Relaxed point defects in PdAu2Ga3 (P21/m)

Each is one defect in a periodic cell, named by the atoms that it adds and removes. Nearby atoms may have rearranged, and its site needn't be the most stable one. Unless it was free, the lattice is the bulk crystal's, which may come from another functional.

One Pd vacancy (Au32Ga48Pd15), relaxed in r2SCAN:
95
Lattice="5.9725 -7.0315 0.0117 0 14.0629 0 -11.9091 14.0629 19.4258" pbc="T T T"
Ga 1.833 -0.914 0.469
Ga 1.833 2.672 0.469
Ga 1.907 6.142 0.477
Ga 1.907 9.679 0.477
Pd 0.085 0.879 1.149
Pd 0.031 4.422 1.2
Pd 0.068 7.91 1.163
Pd 0.031 11.399 1.2
Pd 2.998 -2.625 2.001
Pd 2.998 4.383 2.001
Pd 3.034 7.91 1.976
Ga -1.115 2.623 2.548
Ga -1.233 6.229 2.456
Ga -1.233 9.591 2.456
Ga -1.115 13.198 2.548
Ga 1.488 0.879 3.18
Ga 0.99 4.379 3.525
Ga 1.037 7.91 3.484
Ga 0.99 11.442 3.525
Au 2.996 -0.92 4.373
Au 2.996 2.678 4.373
Au 2.941 6.125 4.363
Au 2.941 9.696 4.363
Au 0.063 2.48 5.079
Au 0.063 13.341 5.079
Au -0.008 6.191 5.171
Au -0.008 9.63 5.171
Ga -1.779 4.339 5.897
Ga -1.909 7.91 5.929
Ga -1.779 11.482 5.897
Ga -1.905 14.942 5.895
Ga -4.026 6.135 6.827
Ga -4.026 9.686 6.827
Ga -4.028 13.168 6.834
Ga -4.028 16.716 6.834
Au 0.051 0.879 7.665
Au 0.07 4.388 7.706
Au 0.056 7.91 7.69
Au 0.07 11.432 7.706
Au -2.947 7.91 8.448
Au -2.94 14.942 8.44
Au -2.938 4.392 8.462
Au -2.938 11.429 8.462
Ga -1.055 2.63 9.263
Ga -1.06 6.152 9.271
Ga -1.06 9.668 9.271
Ga -1.055 13.191 9.263
Ga -4.885 7.91 10.159
Ga -4.878 11.425 10.192
Ga -4.871 14.942 10.168
Ga -4.878 18.458 10.192
Au -2.997 6.16 10.989
Au -2.997 9.661 10.989
Au -2.992 13.182 10.988
Au -2.992 16.702 10.988
Au -5.993 9.654 11.761
Au -5.987 13.196 11.764
Au -5.987 16.688 11.764
Au -5.993 20.229 11.761
Ga -1.907 4.401 12.593
Ga -1.917 7.91 12.618
Ga -1.907 11.42 12.593
Ga -1.933 14.942 12.614
Ga -4.068 6.164 13.525
Ga -4.068 9.657 13.525
Ga -4.062 13.174 13.534
Ga -4.062 16.71 13.534
Au -5.964 7.91 14.278
Au -5.947 11.427 14.28
Au -5.949 14.942 14.291
Au -5.947 18.456 14.28
Au -8.887 11.451 15.07
Au -8.919 14.942 15.101
Au -8.887 18.433 15.07
Au -8.943 21.973 15.098
Ga -7.004 9.661 15.939
Ga -7.004 20.223 15.939
Ga -6.981 13.194 15.964
Ga -6.981 16.69 15.964
Ga -4.852 7.91 16.934
Ga -4.807 11.386 16.866
Ga -4.807 18.497 16.866
Ga -4.814 14.942 16.981
Pd -8.964 13.216 17.516
Pd -8.964 16.668 17.516
Pd -8.978 20.178 17.476
Pd -8.978 23.769 17.476
Pd -6.037 9.706 18.262
Pd -5.972 13.103 18.273
Pd -5.972 16.781 18.273
Pd -6.037 20.178 18.262
Ga -7.712 14.942 18.904
Ga -7.865 11.435 19.028
Ga -7.865 18.448 19.028
Ga -7.855 21.973 18.973

One Au vacancy (Au31Ga48Pd16), relaxed in r2SCAN:
95
Lattice="5.9725 -7.0315 0.0117 0 14.0629 0 -11.9091 14.0629 19.4258" pbc="T T T"
Ga 1.903 -0.876 0.462
Ga 1.903 2.634 0.462
Ga 1.896 6.16 0.453
Ga 1.896 9.66 0.453
Pd 0.061 0.879 1.205
Pd 0.063 4.384 1.179
Pd 0.067 7.91 1.186
Pd 0.063 11.436 1.179
Pd 3.023 -2.65 1.965
Pd 3.028 0.879 1.987
Pd 3.023 4.408 1.965
Pd 3.023 7.91 1.987
Ga -1.124 6.147 2.529
Ga -1.124 9.674 2.529
Ga -1.126 2.635 2.555
Ga -1.126 13.185 2.555
Ga 1.055 0.879 3.53
Ga 1.046 4.398 3.509
Ga 1.03 7.91 3.518
Ga 1.046 11.422 3.509
Au 2.99 -0.897 4.367
Au 2.99 2.655 4.367
Au 2.955 6.165 4.383
Au 2.955 9.656 4.383
Au 0.074 2.656 5.207
Au -0.016 6.155 5.18
Au -0.016 9.666 5.18
Au 0.074 13.165 5.207
Ga -1.882 4.369 5.938
Ga -1.882 11.452 5.938
Ga -1.832 14.942 5.907
Ga -1.912 7.91 6.002
Ga -3.963 6.391 6.929
Ga -3.963 9.429 6.929
Ga -4.028 13.146 6.855
Ga -4.028 16.738 6.855
Au 0.054 4.385 7.682
Au 0.032 7.91 7.7
Au 0.054 11.435 7.682
Au 0.039 0.879 7.756
Au -2.983 4.518 8.436
Au -2.983 11.303 8.436
Au -2.948 14.942 8.425
Ga -1.131 6.217 9.205
Ga -1.131 9.604 9.205
Ga -1.108 2.67 9.273
Ga -1.108 13.15 9.273
Ga -4.652 7.91 10.005
Ga -4.948 11.395 10.159
Ga -4.861 14.942 10.164
Ga -4.948 18.489 10.159
Au -2.996 6.127 10.964
Au -2.996 9.694 10.964
Au -3.043 13.123 10.97
Au -3.043 16.761 10.97
Au -5.972 9.568 11.718
Au -6.01 13.202 11.732
Au -6.01 16.682 11.732
Au -5.972 20.316 11.718
Ga -1.953 14.942 12.55
Ga -1.873 4.379 12.592
Ga -1.94 7.91 12.568
Ga -1.873 11.442 12.592
Ga -4.061 6.15 13.507
Ga -4.061 9.671 13.507
Ga -4.081 13.176 13.511
Ga -4.081 16.708 13.511
Au -5.963 7.91 14.253
Au -5.938 11.413 14.277
Au -5.959 14.942 14.264
Au -5.938 18.471 14.277
Au -8.902 21.973 15.043
Au -8.905 11.423 15.075
Au -8.895 14.942 15.055
Au -8.905 18.46 15.075
Ga -6.971 9.662 15.943
Ga -6.978 13.176 15.942
Ga -6.978 16.708 15.942
Ga -6.971 20.222 15.943
Ga -4.809 7.91 16.88
Ga -4.801 11.426 16.935
Ga -4.809 14.942 16.885
Ga -4.801 18.457 16.935
Pd -8.958 13.195 17.469
Pd -8.958 16.688 17.469
Pd -8.957 20.229 17.461
Pd -8.957 23.717 17.461
Pd -5.99 9.651 18.271
Pd -5.995 13.199 18.268
Pd -5.995 16.685 18.268
Pd -5.99 20.233 18.271
Ga -7.826 11.422 18.973
Ga -7.829 14.942 18.999
Ga -7.826 18.462 18.973
Ga -7.827 21.973 19.001

One Ga vacancy (Au32Ga47Pd16), relaxed in r2SCAN:
95
Lattice="5.9725 -7.0315 0.0117 0 14.0629 0 -11.9091 14.0629 19.4258" pbc="T T T"
Ga 1.888 -0.88 0.458
Ga 1.888 2.638 0.458
Ga 1.899 6.158 0.453
Ga 1.899 9.663 0.453
Pd 0.056 0.879 1.187
Pd 0.051 4.413 1.166
Pd 0.057 7.91 1.182
Pd 0.051 11.408 1.166
Pd 3.022 -2.631 1.971
Pd 3.013 0.879 1.993
Pd 3.022 4.389 1.971
Pd 3.031 7.91 1.985
Ga -1.128 2.651 2.53
Ga -1.128 13.17 2.53
Ga -1.14 6.16 2.553
Ga -1.14 9.661 2.553
Ga 1.031 0.879 3.519
Ga 1.034 4.407 3.489
Ga 1.04 7.91 3.504
Ga 1.034 11.413 3.489
Au 2.955 -0.874 4.411
Au 2.955 2.632 4.411
Au 2.961 6.135 4.373
Au 2.961 9.685 4.373
Au 0.021 2.667 5.168
Au -0.005 6.157 5.175
Au -0.005 9.664 5.175
Au 0.021 13.153 5.168
Ga -1.872 14.942 5.888
Ga -1.886 4.395 5.951
Ga -1.913 7.91 5.99
Ga -1.886 11.426 5.951
Ga -4.046 6.149 6.919
Ga -4.046 9.672 6.919
Ga -4.023 13.185 6.855
Ga -4.023 16.699 6.855
Au 0.032 0.879 7.645
Au 0.036 4.428 7.715
Au 0.054 7.91 7.694
Au 0.036 11.393 7.715
Au -2.914 4.36 8.487
Au -2.914 11.461 8.487
Au -2.922 14.942 8.463
Au -3.116 7.91 8.585
Ga -0.954 2.564 9.306
Ga -1.109 6.204 9.29
Ga -1.109 9.617 9.29
Ga -0.954 13.257 9.306
Ga -4.886 11.356 10.188
Ga -4.862 14.942 10.173
Ga -4.886 18.528 10.188
Au -3.076 6.239 10.967
Au -3.076 9.582 10.967
Au -2.981 13.145 10.956
Au -2.981 16.739 10.956
Au -5.949 9.533 11.71
Au -5.971 13.175 11.736
Au -5.971 16.709 11.736
Au -5.949 20.35 11.71
Ga -1.883 4.435 12.55
Ga -1.899 7.91 12.573
Ga -1.883 11.385 12.55
Ga -1.925 14.942 12.554
Ga -4.063 6.163 13.485
Ga -4.063 9.658 13.485
Ga -4.031 13.171 13.489
Ga -4.031 16.713 13.489
Au -5.945 7.91 14.249
Au -5.935 11.443 14.272
Au -5.923 14.942 14.253
Au -5.935 18.44 14.272
Au -8.887 21.973 15.038
Au -8.901 11.439 15.054
Au -8.894 14.942 15.052
Au -8.901 18.444 15.054
Ga -6.97 9.679 15.919
Ga -6.984 13.201 15.94
Ga -6.984 16.683 15.94
Ga -6.97 20.205 15.919
Ga -4.83 7.91 16.872
Ga -4.792 11.429 16.92
Ga -4.801 14.942 16.875
Ga -4.792 18.455 16.92
Pd -8.969 13.21 17.466
Pd -8.969 16.673 17.466
Pd -8.951 20.228 17.456
Pd -8.951 23.718 17.456
Pd -5.999 9.667 18.257
Pd -5.99 13.197 18.256
Pd -5.99 16.687 18.256
Pd -5.999 20.217 18.257
Ga -7.838 11.436 18.967
Ga -7.829 14.942 19
Ga -7.838 18.448 18.967
Ga -7.829 21.973 18.99
